Relaxed structures from a DFT study of a Si dangling bond (backed by one Ge, one O and one Si) near the interface of HfO2/SiO2 on Si0.75Ge0.25(001) strained to Si

They can include metastable forms and reference structures, such as a clean host or a free molecule. Learned potentials proposed many of the starting structures, and made any amorphous part.

A reaction's end (Ge22H4Hf33O130Si100), relaxed in r2SCAN:
289
Lattice="10.8885 0 0 0 10.8885 0 1.0626 -0.3853 38.1647" pbc="T T T"
O 2.84 2.771 0.085
O 8.308 8.14 0.132
Si 4.048 3.866 0.227
Si 9.475 9.274 0.204
Si 1.594 1.751 0.33
Si 1.997 7.06 0.297
Si 4.067 9.393 0.282
Si 7.202 6.984 0.403
Si 7.501 1.805 0.491
Si 9.141 3.574 0.489
Ge 2.823 0.059 1.543
Si 0.241 8.14 1.502
Si 8.513 0.054 1.639
Si 5.675 2.776 1.611
Si 3.068 5.509 1.643
Ge 5.585 8.183 1.631
Ge 8.299 5.392 1.735
Ge 0.064 2.753 1.766
Si 4.29 1.378 2.939
Ge 1.554 4.209 2.995
Si 9.803 6.792 2.962
Si 1.516 9.524 2.972
Ge 7.015 9.616 2.97
Si 6.912 4.095 3.137
Si 4.333 6.81 3.113
Si 9.762 1.296 3.179
Ge 8.397 8.162 4.349
Si 5.606 0.043 4.372
Ge 2.929 2.739 4.359
Si 8.339 2.716 4.431
Si 0.194 5.503 4.428
Si 2.907 8.202 4.372
Si 0.255 -0.043 4.473
Si 5.648 5.477 4.518
Si 1.558 6.845 5.744
Si 1.585 1.371 5.806
Si 6.965 1.37 5.753
Si 4.254 4.109 5.787
Si 9.726 4.1 5.783
Si 7.038 6.836 5.83
Si 9.735 9.522 5.775
Si 4.281 9.552 5.771
Ge 8.342 0.004 7.133
Ge 5.606 2.722 7.149
Si 2.963 0.046 7.17
Si 0.202 2.736 7.16
Ge 2.896 5.484 7.16
Si 8.405 5.478 7.181
Ge 11.06 8.133 7.157
Si 5.65 8.199 7.17
Si 9.724 1.371 8.517
Ge 6.988 4.128 8.55
Si 4.304 6.821 8.543
Ge 1.57 9.541 8.52
Si 4.288 1.378 8.594
Si 1.536 4.107 8.551
Si 9.72 6.806 8.611
Si 7.002 9.539 8.568
Si 5.689 0.038 9.94
Si 11.005 -0.048 9.863
Si 2.933 2.794 9.91
Si 5.606 5.472 9.95
Ge 8.358 2.708 9.953
Si 11.109 5.462 9.959
Ge 2.959 8.174 9.963
Si 8.347 8.185 9.955
Si 1.534 1.323 11.064
Si 9.684 4.157 11.286
Si 6.962 6.831 11.291
Si 4.369 9.57 11.291
Si 6.999 1.36 11.404
Si 4.284 4.126 11.383
Si 1.56 6.819 11.356
Si 9.688 9.541 11.367
Ge 2.931 0.098 12.507
Ge 10.981 2.574 12.458
H 1.564 3.368 12.601
Ge 8.316 5.501 12.711
Si 11.072 8.173 12.707
Si 8.348 0.007 12.809
Si 5.652 2.746 12.766
Si 2.999 5.585 12.752
Ge 5.696 8.223 12.757
Si 1.633 9.587 13.889
Si 4.261 1.348 14.053
Si 9.773 1.338 14.134
Ge 1.55 4.253 14.088
Si 9.75 6.816 14.098
Si 6.973 4.113 14.169
Si 4.26 6.955 14.213
Ge 7.044 9.553 14.374
Si 2.636 2.514 15.243
Si 0.558 0.169 15.326
Si 8.707 3.018 15.355
Si 3.26 8.793 15.373
Si 5.043 10.454 15.4
Si 10.936 5.354 15.508
Si 5.846 5.774 15.466
Si 8.27 7.835 15.626
O 1.58 1.372 15.752
O 9.772 4.156 15.847
O 7.064 6.77 15.902
O 3.096 3.276 16.6
O 8.165 2.204 16.67
O 11.196 10.247 16.733
H 5.271 0.026 16.8
O 2.491 8.668 16.847
O 5.123 5.41 16.882
O 8.92 8.066 17.126
Si 1.283 9.36 17.705
Si 2.609 3.37 18.14
O 6.483 3.557 18.077
Si 7.864 2.715 18.177
O 10.049 5.897 18.18
O 1.079 3.948 18.255
Si 5.32 4.658 18.291
Si 9.801 7.49 18.369
O 11.23 8.246 18.403
O 9.237 3.453 18.676
O 2.706 1.894 18.77
O 3.834 4.222 18.808
Si 10.517 4.472 18.825
O 1.965 10.261 18.863
O 7.453 1.492 19.126
O 5.948 5.589 19.461
Si 2.075 0.754 19.705
O 9.011 7.729 19.797
O 0.574 1.28 20.064
O 6.671 10.066 20.148
Si 7.536 0.542 20.418
O 10.741 4.723 20.396
O 9.132 0.255 20.605
Si 6.39 5.188 20.971
O 2.933 0.56 21.055
Si 10.393 1.03 21.224
O 7.835 4.529 21.24
Si 9.202 7.984 21.391
Hf 6.003 8.795 21.477
O 5.288 4.152 21.599
O 6.386 6.657 21.682
O 7.078 1.207 21.81
O 3.255 5.75 21.829
O 10.371 8.948 21.752
Hf 9.719 4.458 21.997
O 10.031 2.411 22.071
O 4.152 8.224 22.052
O 9.326 6.575 22.247
O 7.861 8.566 22.219
O 2.856 3.133 22.334
O 1.552 7.689 22.317
Si 3.893 4.357 22.357
O 11.045 0.274 22.505
Si 3.016 7.177 22.536
O 5.397 10.27 22.742
Hf 3.151 1.026 22.963
O 11.295 4.808 23.313
Hf 0.695 9.226 23.291
Hf 7.585 6.63 23.499
O 2.586 9.945 23.46
Hf 6.582 0.844 23.699
O 4.908 1.953 23.75
O 1.59 1.807 23.902
O 3.844 4.592 24.015
O 6.473 5.001 23.984
Hf 10.436 1.532 24.125
O 8.862 4.857 24.117
O 8.409 1.975 24.172
O 3.349 7.198 24.212
O 5.883 7.608 24.209
Hf 1.848 3.821 24.338
Hf 4.442 9.184 24.29
O 11.464 7.82 24.826
Hf 10.432 6.024 24.899
O 10.635 10.593 24.899
O 8.733 7.446 24.954
Hf 5.042 5.915 25.148
O 6.222 10.14 25.056
O 3.717 0.332 25.221
Hf 7.505 3.599 25.177
O 11 3.067 25.423
O 1.382 5.472 25.633
O 6.583 1.663 25.712
Hf 4.545 2.192 25.887
O 2.719 3.002 26.063
O 5.59 4.004 26.095
Hf 2.158 7.309 26.173
O 3.717 8.765 26.193
O 6.702 6.262 26.488
O 3.762 6.015 26.672
O 8.603 9.759 26.687
O 9.79 5.985 26.773
Hf 6.819 -0.255 26.921
Hf 8.299 7.577 26.948
O 1.456 0.766 27.012
O 1.281 9.11 27.032
Hf 10.522 10.41 26.952
O 7.998 3.747 27.07
Hf 3.021 10.465 27.066
O 9.924 1.443 27.194
Hf 0.939 2.705 27.319
O 4.692 0.879 27.516
O 6.494 8.806 27.72
Hf 6.51 4.905 28.055
O 1.945 6.893 28.234
O 9.974 7.935 28.184
O 7.267 1.121 28.355
O 10.39 3.902 28.365
Hf 8.877 2.484 28.539
O 2.241 3.78 28.482
O 4.904 3.656 28.615
Hf 3.379 5.46 28.655
O 8.023 6.161 28.712
Hf 9.955 5.843 28.913
O 5.224 6.376 29.011
O 2.77 9.71 29.028
O 10.619 10.323 29.037
Hf 0.834 8.501 29.14
Hf 5.598 1.869 29.365
O 0.923 1.856 29.509
Hf 5.764 8.316 29.55
O 7.298 3.457 29.565
O 5.409 10.473 29.822
O 3.728 1.496 30.057
O 11.068 6.926 30.277
O 9.276 1.87 30.435
Hf 2.355 2.957 30.361
O 2.903 5.101 30.542
O 7.38 8.193 30.527
Hf 10.898 0.479 30.746
Hf 3.606 10.351 30.681
O 9.534 4.655 30.896
O 4.4 8.457 31.049
O 0.918 9.35 31.049
O 5.849 2.493 31.399
Hf 7.926 3.231 31.554
O 1.945 0.845 31.761
O 1.051 3.676 31.813
Si 10.572 4.492 32.115
Si 7.707 8.393 32.097
O 3.498 3.368 32.232
O 7.068 4.918 32.227
Hf 11.16 7.857 32.301
O 9.878 0.081 32.437
O 2.387 7.201 32.42
O 9.167 7.831 32.364
O 7.458 9.94 32.469
Hf 2.508 5.172 32.618
Si 4.829 2.589 32.673
O 7.802 1.694 32.789
O 11.229 5.801 32.783
O 6.494 7.579 32.911
O 3.209 9.825 32.861
O 4.259 1.105 33.045
Si 8.404 0.234 33.08
Si 2.746 0.464 33.149
O 4.718 5.93 33.096
Hf 4.049 7.939 33.119
O 9.748 3.574 33.212
Si 6.368 5.926 33.242
O 5.437 3.31 34.005
O 11.193 8.711 34.092
O 1.919 0.77 34.465
O 2.432 5.176 34.581
O 8.256 0.05 34.704
O 7.178 5.825 34.656
Si 9.97 3.422 34.874
O 3.41 7.59 34.977
O 11.498 2.874 35.21
O 8.779 2.493 35.415
O 9.63 4.901 35.417
O 9.252 7.457 35.397
O 3.48 2.533 35.483
Si 5.107 2.787 35.532
Si 10.752 8.125 35.522
Si 1.948 1.953 35.584
Si 8.482 6.048 35.612
Si 2.432 6.428 35.601
Si 7.797 1.225 35.712
O 6.184 1.553 35.666
O 11.813 6.961 35.883
O 5.441 3.781 36.784
O 10.81 9.2 36.772
O 1.851 1.264 37.047
O 2.839 5.854 37.071
O 7.866 5.973 37.114
O 8.117 0.76 37.217
H 5.782 9.581 37.241
H 10.705 3.626 37.338
O 4.014 7.91 37.973

A reaction's end (Ge22H4Hf33O130Si100), relaxed in HSE06:
289
Lattice="10.8885 0 0 0 10.8885 0 1.0626 -0.3853 38.1647" pbc="T T T"
O 2.846 2.756 0.104
Si 4.049 3.852 0.236
O 8.317 8.13 0.153
Si 9.481 9.263 0.213
Si 1.601 1.738 0.34
Si 2.003 7.059 0.298
Si 4.071 9.386 0.285
Si 7.208 6.979 0.413
Si 7.5 1.794 0.503
Si 9.136 3.557 0.502
Si 0.25 8.133 1.504
Ge 2.831 0.049 1.552
Si 8.517 0.043 1.642
Si 5.677 2.768 1.62
Si 3.072 5.503 1.639
Ge 5.587 8.177 1.637
Ge 8.303 5.382 1.741
Ge 0.066 2.745 1.771
Si 4.298 1.368 2.942
Ge 1.558 4.209 2.994
Si 9.816 6.782 2.958
Si 1.521 9.514 2.975
Ge 7.02 9.61 2.973
Si 6.915 4.084 3.14
Si 4.336 6.797 3.114
Si 9.766 1.283 3.18
Ge 2.932 2.731 4.35
Ge 8.409 8.151 4.337
Si 5.613 0.037 4.373
Si 8.347 2.707 4.425
Si 0.201 5.501 4.432
Si 2.913 8.193 4.367
Si 5.652 5.466 4.515
Si 0.261 10.835 4.47
Si 6.974 1.364 5.748
Si 1.565 6.848 5.747
Si 1.592 1.362 5.795
Si 4.257 4.098 5.777
Si 9.736 4.089 5.773
Si 7.052 6.823 5.812
Si 4.286 9.543 5.762
Si 9.742 9.51 5.766
Ge 8.355 -0.005 7.122
Si 0.212 2.725 7.146
Ge 5.609 2.713 7.139
Ge 2.902 5.474 7.148
Si 5.669 8.189 7.143
Si 2.969 0.04 7.156
Si 8.413 5.465 7.164
Ge 11.068 8.142 7.164
Si 9.738 1.361 8.505
Si 1.543 4.093 8.536
Ge 6.997 4.116 8.533
Si 4.332 6.811 8.509
Si 7.008 9.529 8.546
Ge 1.567 9.569 8.529
Si 4.29 1.366 8.581
Si 9.726 6.79 8.592
Si 5.694 0.021 9.918
Si 11.031 0.004 9.899
Ge 8.36 2.685 9.927
Si 2.944 2.786 9.894
Si 11.101 5.436 9.935
Si 5.622 5.465 9.929
Ge 2.99 8.175 9.906
Si 8.357 8.178 9.925
Si 1.537 1.4 11.125
Si 4.306 4.107 11.349
Si 9.701 4.099 11.262
Si 1.616 6.791 11.266
Si 6.967 6.837 11.264
Si 9.69 9.534 11.333
Si 4.368 9.563 11.269
Si 7.004 1.328 11.382
Ge 2.944 0.102 12.485
Ge 11.063 2.679 12.55
Si 11.152 8.172 12.585
Si 5.656 2.716 12.737
Si 2.973 5.518 12.7
Ge 8.294 5.455 12.65
Ge 5.656 8.179 12.734
Si 8.348 -0.025 12.792
Si 10.068 6.516 13.82
Ge 1.482 4.164 13.913
Si 1.638 9.579 13.851
Si 4.244 1.359 14.047
Si 9.764 1.329 14.052
Si 6.984 4.072 14.136
Si 4.229 6.903 14.184
Ge 6.944 9.582 14.318
H 9.266 7.722 14.771
Si 2.597 2.546 15.191
Si 0.539 0.178 15.262
Si 8.717 2.974 15.322
Si 3.234 8.761 15.342
Si 5.856 5.736 15.411
Si 4.98 10.455 15.383
Si 11.004 5.28 15.528
O 1.563 1.374 15.688
O 9.79 4.104 15.791
O 7.143 6.697 15.777
Si 8.088 7.991 15.754
O 8.155 2.192 16.649
O 3.041 3.297 16.561
O 11.175 10.251 16.67
H 5.26 -0.023 16.788
O 2.456 8.66 16.813
O 5.186 5.427 16.863
O 8.81 8.096 17.203
Si 1.254 9.379 17.656
Si 2.581 3.397 18.103
O 6.467 3.53 18.065
Si 7.86 2.708 18.152
O 1.062 3.994 18.248
O 10.011 5.927 18.211
Si 5.326 4.652 18.266
Si 9.77 7.511 18.398
O 11.183 8.284 18.364
O 9.219 3.473 18.639
O 2.664 1.927 18.745
O 3.826 4.237 18.751
Si 10.493 4.492 18.819
O 1.939 10.288 18.806
O 7.474 1.486 19.113
O 5.95 5.569 19.448
Si 2.047 0.77 19.666
O 9.006 7.76 19.829
O 11.433 1.272 20.045
O 6.663 10.068 20.139
Si 7.527 0.543 20.41
O 10.705 4.711 20.393
O 9.117 0.25 20.623
O 2.91 0.579 21.012
Si 6.371 5.187 20.967
Si 10.383 1.028 21.221
O 7.809 4.531 21.256
Si 9.181 7.989 21.424
Hf 5.986 8.793 21.464
O 5.258 4.169 21.593
O 6.367 6.658 21.669
O 7.054 1.209 21.793
O 3.226 5.764 21.836
O 10.335 8.951 21.813
Hf 9.696 4.456 22
O 4.143 8.226 22.044
O 10.021 2.407 22.068
O 7.831 8.556 22.231
O 2.838 3.15 22.328
O 9.304 6.571 22.255
O 1.546 7.715 22.317
Si 3.869 4.374 22.355
O 11.053 0.283 22.496
Si 3.003 7.194 22.538
O 5.401 10.256 22.74
Hf 3.122 1.038 22.921
O 11.263 4.802 23.319
Hf 0.695 9.242 23.307
O 2.593 9.965 23.446
Hf 7.558 6.629 23.502
Hf 6.567 0.845 23.684
O 4.874 1.928 23.734
O 1.581 1.821 23.887
O 3.826 4.6 24.01
O 6.453 5.001 23.992
Hf 10.429 1.544 24.114
O 8.839 4.86 24.12
O 8.396 1.978 24.168
O 3.334 7.213 24.21
O 5.863 7.601 24.219
Hf 1.832 3.83 24.343
Hf 4.433 9.196 24.297
O 11.452 7.828 24.831
Hf 10.412 6.033 24.895
O 10.635 10.612 24.899
O 8.715 7.436 24.953
O 6.215 10.15 25.054
O 3.707 0.321 25.243
Hf 7.485 3.601 25.183
Hf 5.026 5.911 25.158
O 10.995 3.058 25.424
O 1.362 5.481 25.622
O 6.56 1.672 25.687
Hf 4.522 2.179 25.869
O 2.703 3.005 26.057
O 5.57 4 26.099
Hf 2.144 7.312 26.178
O 3.698 8.768 26.195
O 6.687 6.26 26.494
O 3.74 6.019 26.675
O 8.602 9.761 26.686
O 9.777 5.991 26.772
Hf 6.82 -0.251 26.916
O 1.451 0.767 27.024
Hf 8.291 7.573 26.951
O 1.272 9.115 27.041
Hf 10.521 10.423 26.955
O 7.974 3.745 27.076
Hf 3.012 10.463 27.083
O 9.923 1.45 27.208
Hf 0.929 2.704 27.325
O 4.683 0.896 27.516
O 6.498 8.817 27.725
Hf 6.501 4.911 28.063
O 1.932 6.894 28.234
O 9.964 7.925 28.189
O 7.253 1.132 28.343
O 10.377 3.906 28.365
Hf 8.865 2.49 28.544
O 2.233 3.777 28.485
O 4.899 3.676 28.639
Hf 3.369 5.461 28.659
O 8.015 6.165 28.711
Hf 9.948 5.849 28.912
O 5.208 6.391 29.009
O 2.763 9.708 29.044
O 10.613 10.32 29.033
Hf 0.822 8.501 29.142
Hf 5.587 1.874 29.364
O 0.914 1.859 29.524
O 7.29 3.455 29.573
Hf 5.762 8.327 29.555
O 5.398 10.475 29.812
O 3.724 1.499 30.063
O 11.057 6.925 30.277
O 9.259 1.86 30.432
Hf 2.35 2.96 30.366
O 2.887 5.095 30.541
O 7.374 8.206 30.538
Hf 10.885 0.474 30.747
Hf 3.606 10.358 30.689
O 9.536 4.635 30.919
O 0.89 9.346 31.049
O 4.41 8.473 31.061
O 5.849 2.482 31.407
Hf 7.922 3.227 31.563
O 1.94 0.832 31.765
O 1.058 3.673 31.827
Si 10.578 4.48 32.132
Si 7.709 8.397 32.104
O 3.505 3.374 32.225
O 7.068 4.91 32.247
Hf 11.155 7.85 32.306
O 9.874 0.086 32.44
O 2.394 7.2 32.423
O 9.167 7.834 32.363
O 7.462 9.94 32.485
Hf 2.511 5.174 32.62
Si 4.824 2.585 32.675
O 7.809 1.693 32.798
O 11.237 5.796 32.778
O 6.504 7.578 32.918
O 3.209 9.827 32.864
O 4.245 1.105 33.039
Si 8.407 0.235 33.09
O 4.73 5.94 33.107
Hf 4.053 7.939 33.125
Si 2.738 0.46 33.153
O 9.77 3.569 33.239
Si 6.377 5.929 33.254
O 5.425 3.295 34.013
O 11.185 8.699 34.099
O 1.916 0.769 34.469
O 2.438 5.187 34.58
O 8.261 0.049 34.711
O 7.187 5.831 34.665
Si 9.982 3.414 34.898
O 3.417 7.595 34.98
O 11.508 2.866 35.239
O 8.795 2.479 35.429
O 9.626 4.888 35.439
O 9.264 7.443 35.411
O 3.484 2.513 35.496
Si 5.108 2.771 35.539
Si 10.757 8.118 35.531
Si 1.953 1.938 35.6
Si 8.486 6.042 35.627
Si 2.442 6.434 35.602
Si 7.804 1.221 35.722
O 6.194 1.547 35.666
O 11.827 6.964 35.888
O 5.441 3.758 36.794
O 10.812 9.187 36.782
O 1.866 1.241 37.056
O 2.848 5.859 37.07
O 7.867 5.976 37.124
O 8.113 0.76 37.227
H 5.787 9.574 37.245
H 10.689 3.603 37.346
O 4.016 7.91 37.979
